Relaxed point defects in Ba5Re3O15Cl (P63cm)

Each is one defect in a periodic cell, named by the atoms that it adds and removes. Nearby atoms may have rearranged, and its site needn't be the most stable one. Unless it was free, the lattice is the bulk crystal's, which may come from another functional.

K in place of one Ba atom (Ba19Cl4KO60Re12, charge -1), loosely relaxed in r2SCAN:
96
Lattice="10.9619 0 0 5.481 9.4933 0 0 0 15.6238" pbc="T T T"
Ba 5.468 3.151 0.002
Ba 10.953 6.342 0.001
O 7.855 0.001 0.94
O 12.577 2.828 0.894
O 7.088 6.673 0.899
K 2.86 0 1.877
O 5.436 1.255 1.925
Ba 9.536 2.475 1.892
O 3.888 4.248 1.947
O 9.367 5.252 1.946
Ba 4.058 7.023 1.886
O 10.917 8.241 1.924
O 7.231 3.989 2.015
O 12.712 5.51 2.016
Re 6.718 0.001 2.28
Re 13.109 3.723 2.299
Re 7.627 5.776 2.3
O 7.438 1.252 3.436
O 11.614 3.698 3.375
O 6.135 5.797 3.381
O 12.919 8.243 3.436
O 2.862 2.511 3.453
O 8.342 6.989 3.452
Cl 10.898 -0.001 3.697
Ba 5.474 3.147 3.887
Ba 10.957 6.349 3.887
O 9.352 2.812 4.816
O 3.869 6.678 4.814
O 3.181 0.003 4.859
Ba 12.379 2.466 5.747
Ba 8.102 0 5.753
Ba 6.901 7.021 5.756
O 5.597 1.243 5.901
O 3.739 3.993 5.924
O 7.071 4.247 5.89
O 12.552 5.244 5.887
O 9.221 5.497 5.921
O 11.076 8.249 5.898
Re 4.266 0.001 6.227
Re 8.815 3.721 6.212
Re 3.333 5.769 6.211
O 3.534 1.258 7.347
O 8.1 2.444 7.318
O 10.28 3.691 7.318
O 4.799 5.801 7.318
O 13.579 7.044 7.32
O 9.014 8.234 7.345
Cl 10.959 0.001 7.544
Ba 5.479 3.161 7.819
Ba 10.962 6.331 7.817
O 12.566 2.8 8.718
O 7.083 6.69 8.717
O 13.208 9.491 8.699
Ba 9.53 2.484 9.695
Ba 4.051 7.012 9.688
Ba 8.339 9.492 9.696
O 5.343 1.241 9.801
O 7.211 3.999 9.812
O 3.879 4.244 9.804
O 9.36 5.248 9.803
O 12.692 5.491 9.809
O 10.823 8.25 9.802
Re 13.097 3.712 10.115
Re 7.615 5.779 10.116
Re 12.161 9.491 10.102
O 7.436 1.255 11.2
O 2.849 2.438 11.218
O 11.634 3.693 11.219
O 6.151 5.799 11.217
O 8.328 7.055 11.217
O 12.916 8.234 11.199
Cl 5.484 9.49 11.384
Ba 5.477 3.149 11.739
Ba 10.959 6.341 11.737
O 8.752 9.489 12.544
O 9.335 2.782 12.612
O 14.817 6.714 12.614
Ba 8.08 0 13.608
Ba 1.433 2.479 13.624
Ba 6.916 7.011 13.631
O 5.647 1.235 13.7
O 3.747 4.017 13.689
O 7.073 4.244 13.704
O 12.556 5.25 13.701
O 9.226 5.478 13.694
O 11.125 8.255 13.695
Re 4.276 -0.001 13.981
Re 8.816 3.703 14.011
Re 14.298 5.791 14.011
O 3.514 1.274 15.023
O 8.998 8.223 15.031
O 8.102 2.438 15.122
O 10.285 3.682 15.102
O 4.804 5.811 15.103
O 13.582 7.055 15.123
Cl 10.921 0.003 15.241

K in place of one Ba atom (Ba19Cl4KO60Re12, charge +1), loosely relaxed in r2SCAN:
96
Lattice="10.9619 0 0 5.481 9.4933 0 0 0 15.6238" pbc="T T T"
O 12.54 2.86 0.924
O 7.056 6.637 0.925
O 8.024 0.003 1.017
K 2.415 0.001 1.763
Ba 9.706 2.575 1.806
Ba 4.227 6.925 1.797
O 5.256 0.761 1.946
O 3.918 4.216 1.902
O 9.397 5.284 1.902
O 10.746 8.738 1.911
O 7.273 3.953 2.086
O 12.752 5.544 2.083
Re 2.166 3.747 2.315
Re 7.645 5.751 2.316
Re 6.992 0 2.388
O 7.453 1.364 3.365
O 11.633 3.698 3.397
O 6.149 5.799 3.396
O 12.93 8.13 3.365
O 2.886 2.536 3.461
O 8.365 6.961 3.463
Cl 10.697 0 3.644
Ba 5.42 3.268 3.974
Ba 10.9 6.226 3.973
O 3.173 0.003 4.803
O 9.311 2.828 4.8
O 14.79 6.674 4.8
O 5.619 1.245 5.808
Ba 1.426 2.465 5.804
Ba 6.909 7.029 5.81
O 11.097 8.251 5.803
O 3.725 4.006 5.927
O 7.051 4.255 5.914
O 12.531 5.243 5.914
O 9.205 5.494 5.931
Ba 8.119 0.003 5.99
Re 4.275 0.002 6.156
Re 8.797 3.713 6.219
Re 14.277 5.786 6.218
O 3.563 1.259 7.28
O 8.084 2.421 7.309
O 10.264 3.677 7.308
O 4.781 5.821 7.309
O 13.563 7.078 7.309
O 9.044 8.241 7.281
Cl 0.006 0.004 7.565
Ba 5.465 3.163 7.831
Ba 10.948 6.337 7.832
O 7.72 0.002 8.698
O 12.578 2.801 8.703
O 7.094 6.699 8.704
Ba 2.854 0.003 9.68
Ba 9.527 2.499 9.717
Ba 4.049 7.005 9.71
O 5.327 1.245 9.784
O 7.206 4.01 9.797
O 3.88 4.253 9.803
O 9.36 5.249 9.804
O 12.687 5.49 9.794
O 10.807 8.256 9.786
Re 6.656 0.003 10.093
Re 13.098 3.714 10.104
Re 7.616 5.786 10.106
O 7.408 1.258 11.196
O 2.853 2.432 11.202
O 11.638 3.692 11.214
O 6.155 5.809 11.214
O 8.332 7.069 11.203
O 12.889 8.24 11.195
Cl 5.484 9.492 11.443
Ba 5.472 3.154 11.717
Ba 10.955 6.345 11.716
O 3.27 0.009 12.628
O 9.3 2.753 12.615
O 14.776 6.735 12.611
Ba 8.118 0.001 13.496
Ba 1.455 2.453 13.573
Ba 6.938 7.035 13.583
O 5.668 1.237 13.743
O 3.746 4.017 13.688
O 7.075 4.239 13.691
O 12.553 5.252 13.691
O 9.229 5.474 13.689
O 11.147 8.257 13.743
Re 4.302 0.001 14.046
Re 8.811 3.701 14.002
Re 14.289 5.79 14
O 3.566 1.271 15.122
O 10.32 3.685 15.055
O 4.837 5.807 15.053
O 9.038 8.216 15.108
O 8.113 2.468 15.167
O 13.593 7.024 15.165
Cl 10.911 0.003 15.281
Ba 5.487 3.193 15.577
Ba 10.968 6.3 15.577

K in place of one Ba atom (Ba19Cl4KO60Re12, atomic moments summing to 0.8 μB), loosely relaxed in r2SCAN:
96
Lattice="10.9619 0 0 5.481 9.4933 0 0 0 15.6238" pbc="T T T"
Ba 5.491 3.201 0.013
Ba 10.975 6.298 0.012
O 12.587 2.84 0.891
O 7.1 6.658 0.893
O 13.337 9.492 0.916
K 2.804 0.004 1.914
O 5.444 1.256 1.914
Ba 9.571 2.467 1.882
O 9.374 5.243 1.945
Ba 4.086 7.023 1.874
O 10.921 8.239 1.92
O 7.242 3.979 2.033
O 3.897 4.255 1.952
O 12.721 5.517 2.03
Re 6.723 0 2.25
Re 2.156 3.727 2.301
Re 7.635 5.771 2.301
O 7.434 1.237 3.42
O 2.869 2.513 3.449
O 11.62 3.698 3.37
O 6.141 5.797 3.372
O 8.35 6.983 3.449
O 12.917 8.257 3.419
Cl 16.348 9.488 3.7
Ba 5.467 3.167 3.912
Ba 10.952 6.326 3.911
O 9.341 2.818 4.802
O 3.861 6.674 4.803
O 3.173 0.001 4.854
Ba 8.101 -0.001 5.813
Ba 12.372 2.462 5.762
Ba 6.894 7.026 5.777
O 5.595 1.242 5.885
O 3.734 3.994 5.917
O 7.066 4.248 5.885
O 12.547 5.244 5.884
O 9.215 5.498 5.915
O 11.074 8.25 5.883
Re 4.262 0 6.218
Re 8.81 3.72 6.204
Re 14.291 5.771 6.205
O 3.536 1.258 7.337
O 8.095 2.441 7.308
O 10.274 3.689 7.307
O 4.793 5.803 7.31
O 13.575 7.049 7.31
O 9.017 8.234 7.336
Cl 10.954 0 7.563
Ba 5.477 3.162 7.819
Ba 10.958 6.329 7.818
O 12.565 2.797 8.713
O 7.083 6.693 8.714
O 13.204 9.492 8.714
Ba 9.528 2.48 9.692
Ba 15.01 7.015 9.686
Ba 8.325 9.492 9.687
O 5.339 1.242 9.806
O 7.211 4.001 9.806
O 3.878 4.243 9.795
O 9.358 5.248 9.796
O 12.69 5.489 9.8
O 10.819 8.25 9.806
Re 13.096 3.711 10.108
Re 7.614 5.78 10.11
Re 12.151 9.492 10.113
O 7.421 1.254 11.22
O 2.848 2.44 11.218
O 11.632 3.693 11.212
O 6.148 5.799 11.212
O 8.327 7.052 11.218
O 12.902 8.235 11.218
Cl 5.479 9.491 11.422
Ba 5.473 3.166 11.719
Ba 10.956 6.324 11.718
O 9.337 2.787 12.614
O 14.819 6.711 12.616
O 8.738 9.491 12.56
Ba 12.373 2.495 13.601
Ba 6.891 6.998 13.607
Ba 13.656 9.492 13.577
O 5.648 1.215 13.715
O 3.748 4.014 13.699
O 7.073 4.242 13.698
O 12.554 5.253 13.696
O 9.227 5.483 13.706
O 11.128 8.28 13.706
Re 8.816 3.707 14.011
Re 14.296 5.787 14.01
Re 9.736 9.492 13.994
O 3.529 1.285 15.038
O 9.011 8.214 15.046
O 8.101 2.442 15.125
O 10.287 3.679 15.103
O 4.803 5.814 15.106
O 13.58 7.053 15.124
Cl 10.947 0.003 15.271
